Relaxed surfaces of SrHfSe3 (P63/mmc)

Miller indices refer to the conventional cell with roughly a = 6.9 Å, c = 6.2 Å. A slab's termination, or an adsorbate's site, needn't be the most stable one. Unless it was free, the lattice is the bulk crystal's, which may come from another functional.

A (10-10) slab (6 Hf, 18 Se and 6 Sr atoms), relaxed in r2SCAN+rVV10 with the first 12 atoms held:
30
Lattice="6.2972 0 0 0 7.0461 0 0 0 31.8602" pbc="T T F"
Se 4.723 0 11.956
Se 1.574 3.523 13.802
Sr 1.574 0 13.896
Se 4.723 1.68 14.866
Se 4.723 5.366 14.866
Hf 0 3.523 15.93
Hf 3.149 3.523 15.93
Se 1.574 1.68 16.994
Se 1.574 5.366 16.994
Sr 4.723 0 17.964
Se 4.723 3.523 18.058
Se 1.574 0 19.904
Se 1.574 0 7.694
Sr 1.574 3.523 8.528
Se 4.723 1.905 8.812
Se 4.723 5.141 8.812
Hf 3.169 0 9.788
Hf 6.277 0 9.788
Se 1.574 1.774 11.006
Se 1.574 5.272 11.006
Sr 4.723 3.523 11.908
Sr 1.574 3.523 19.952
Se 4.723 1.774 20.854
Se 4.723 5.272 20.854
Hf 0.021 0 22.072
Hf 3.128 0 22.072
Se 1.574 1.905 23.049
Se 1.574 5.141 23.049
Sr 4.723 3.523 23.333
Se 4.723 0 24.167

A (21-30) slab (10 Hf, 30 Se and 10 Sr atoms), relaxed in r2SCAN+rVV10 with the first 22 atoms held:
50
Lattice="6.2972 0 0 0 18.6421 0 0 0 28.6471" pbc="T T F"
Hf 0 6.658 12.017
Hf 3.149 6.658 12.017
Se 1.574 14.012 12.313
Se 1.574 4.568 12.419
Se 4.723 11.923 12.715
Sr 4.723 2.663 12.786
Se 1.574 8.051 13.626
Sr 1.574 17.311 13.555
Se 4.723 15.406 13.921
Se 4.723 5.961 14.028
Hf 0 13.316 14.324
Hf 3.149 13.316 14.324
Se 1.574 2.028 14.619
Se 1.574 11.226 14.726
Se 4.723 18.581 15.021
Sr 4.723 9.321 15.092
Sr 1.574 5.326 15.861
Se 1.574 14.709 15.932
Se 4.723 3.421 16.228
Se 4.723 12.619 16.334
Hf 0 1.332 16.63
Hf 3.149 1.332 16.63
Se 1.574 0.993 7.75
Se 4.723 17.062 8.256
Se 4.723 2.144 9.276
Sr 1.574 3.624 9.514
Hf 0.001 0.028 9.577
Hf 3.147 0.028 9.577
Se 1.574 7.464 10.033
Se 1.574 16.555 10.145
Se 4.723 5.252 10.416
Sr 4.723 15.379 10.835
Se 1.574 1.233 11.417
Se 4.723 8.814 11.738
Sr 1.574 10.266 11.725
Se 4.723 18.223 11.758
Se 1.574 8.409 16.89
Sr 4.723 16.366 16.922
Se 1.574 17.817 16.909
Se 4.723 6.756 17.23
Sr 1.574 11.253 17.812
Se 1.574 2.737 18.231
Se 4.723 10.077 18.502
Se 4.723 0.525 18.614
Sr 4.723 4.365 19.133
Hf 3.15 7.962 19.07
Hf 6.296 7.962 19.07
Se 1.574 5.846 19.371
Se 1.574 9.57 20.391
Se 4.723 6.996 20.897

A (30-31) slab (12 Hf, 36 Se and 12 Sr atoms), relaxed in r2SCAN+rVV10 with the first 21 atoms held:
60
Lattice="7.0461 0 0 3.523 19.8527 0 0 0 28.1601" pbc="T T F"
Hf 7.046 2.996 12.144
Sr 7.046 17.729 12.628
Se 1.843 1.171 12.673
Se 5.203 1.171 12.673
Se 3.523 17.701 12.718
Hf 7.046 5.992 13.112
Se 7.046 14.137 13.507
Se 5.203 10.814 13.551
Se 8.889 10.814 13.551
Sr 3.523 14.108 13.596
Hf 7.046 8.989 14.08
Sr 3.523 3.869 14.564
Se 1.843 7.163 14.609
Se 5.203 7.163 14.609
Se 7.046 3.84 14.653
Hf 7.046 11.985 15.048
Se 3.523 0.277 15.442
Sr 7.046 0.248 15.532
Se 5.203 16.806 15.487
Se 8.889 16.806 15.487
Hf 7.046 14.981 16.016
Se 3.304 15.459 7.794
Se 6.229 12.835 8.217
Sr 7.093 15.747 8.613
Hf 4.05 13.429 9.301
Se 5.202 18.399 9.526
Se 7.053 2.117 9.619
Se 8.538 18.442 9.861
Se 3.265 11.153 10.125
Hf 3.351 16.605 10.217
Sr 3.551 2.419 10.456
Sr 7.325 11.761 10.946
Se 8.951 14.531 10.88
Se 5.322 14.958 11.002
Hf 3.564 19.752 11.018
Se 5.282 4.863 11.534
Se 7.085 8.228 11.526
Se 1.966 4.786 11.772
Sr 3.493 8.523 12.099
Se 9.02 13.177 16.414
Sr 3.507 10.229 16.486
Se 7.039 9.831 16.601
Se 5.288 13.136 16.664
Sr 7.024 6.037 17.061
Hf 7.084 17.987 17.133
Se 1.854 3.148 17.29
Se 3.745 6.366 17.409
Se 5.359 3.254 17.73
Sr 3.472 15.576 17.741
Hf 3.602 1.266 17.897
Se 9.032 19.343 18.371
Se 5.29 19.258 18.515
Se 7.179 15.824 18.566
Hf 3.425 4.296 19.313
Se 3.129 9.799 19.425
Sr 7.286 1.879 19.619
Hf 3.15 7.362 19.623
Se 1.171 5.709 19.891
Se 3.266 2.044 20.522
Se 4.722 5.841 20.923

A (11-20) slab (6 Hf, 18 Se and 6 Sr atoms), relaxed in r2SCAN+rVV10 with the first 14 atoms held:
30
Lattice="6.2972 0 0 0 12.2041 0 0 0 26.1319" pbc="T T F"
Se 4.723 5.038 11.223
Se 1.574 7.166 11.223
Se 1.574 1.064 11.386
Se 4.723 11.14 11.386
Sr 4.723 2.034 13.066
Se 1.574 3.974 13.066
Hf 0 6.102 13.066
Hf 3.149 6.102 13.066
Se 4.723 8.23 13.066
Sr 1.574 10.17 13.066
Se 1.574 1.064 14.746
Se 4.723 11.14 14.746
Se 4.723 5.038 14.909
Se 1.574 7.166 14.909
Se 1.574 1.269 7.76
Se 4.723 10.935 7.76
Hf 0 0 9.413
Hf 3.149 0 9.413
Se 4.723 2.14 9.608
Se 1.574 10.064 9.608
Sr 1.574 3.576 9.945
Sr 4.723 8.628 9.945
Sr 1.574 3.576 16.187
Sr 4.723 8.628 16.187
Se 4.723 2.14 16.524
Se 1.574 10.064 16.524
Hf 0 0 16.719
Hf 3.149 0 16.719
Se 1.574 1.269 18.372
Se 4.723 10.935 18.372

A (20-21) slab (8 Hf, 24 Se and 8 Sr atoms), relaxed in r2SCAN+rVV10 with the first 11 atoms held:
40
Lattice="7.0461 0 0 3.523 13.9948 0 0 0 26.9252" pbc="T T F"
Hf 7.046 5.667 12.09
Sr 3.523 3.363 13.234
Se 5.203 10.381 13.191
Se 8.889 10.381 13.191
Se 7.046 3.322 13.318
Hf 7.046 8.501 13.463
Se 7.046 13.679 13.607
Se 1.843 6.62 13.734
Se 5.203 6.62 13.734
Sr 3.523 13.638 13.691
Hf 7.046 11.334 14.835
Se 7.241 1.847 8.119
Se 7.851 13.203 8.212
Sr 3.46 2.037 9.002
Hf 10.022 13.642 9.388
Se 3.747 11.271 9.901
Se 5.352 4.571 10.348
Hf 7.185 2.725 10.613
Se 2.016 4.53 10.597
Se 7.071 8.061 10.821
Sr 6.715 11.82 10.758
Se 1.589 0.548 11.077
Se 5.235 0.955 11.261
Sr 3.496 8.347 11.437
Se 5.208 2.081 15.872
Sr 3.512 9.444 15.928
Sr 7.11 4.991 15.982
Se 7.029 8.992 16.064
Hf 3.424 0.2 16.25
Se 3.325 5.176 16.254
Se 5.019 12.365 16.343
Se 1.659 2.145 16.351
Se 8.737 12.235 16.601
Sr 6.801 0.472 18.018
Hf 3.64 2.99 18.01
Hf 3.843 6.015 18.558
Se 5.842 4.388 18.746
Se 3.821 8.452 18.711
Se 3.766 0.602 18.937
Se 2.267 4.384 19.695
